Relaxed structures: I4/mmm In(110) on R-3c MgCO3(10-14)

6 cells of In(110) on 2 of MgCO3(10-14), with [1-10] along [1-210]; the film is strained by +2.5% and −1.2% in the plane and −1.1% along its normal. The learned potential PET-MAD placed the film on the substrate, for up to three pairs of terminations. DFT then relaxed up to 6 Å on each side of the interface, with the rest of the substrate held and the rest of the film rigid, and the same atoms of each slab alone.

The strained slab of I4/mmm In(110) alone (In30), relaxed in r2SCAN+rVV10:
30
Lattice="4.619 0 0 0 14.5215 0 0 0 22.4" pbc="T T F"
In 4.444 0.45 6.5
In 2.134 2.87 6.5
In 4.444 5.29 6.5
In 2.134 7.71 6.5
In 4.444 10.131 6.5
In 2.134 12.551 6.5
In 2.134 0.448 8.874
In 4.443 2.869 8.874
In 2.134 5.289 8.874
In 4.443 7.709 8.874
In 2.134 10.129 8.874
In 4.443 12.55 8.874
In 4.444 0.449 11.2
In 2.134 2.869 11.2
In 4.444 5.289 11.2
In 2.134 7.71 11.2
In 4.444 10.13 11.2
In 2.134 12.55 11.2
In 2.135 0.443 13.501
In 4.444 2.863 13.501
In 2.135 5.283 13.501
In 4.444 7.704 13.501
In 2.135 10.124 13.501
In 4.444 12.544 13.501
In 4.445 0.448 15.828
In 2.135 2.868 15.828
In 4.445 5.289 15.828
In 2.135 7.709 15.828
In 4.445 10.129 15.828
In 2.135 12.549 15.828
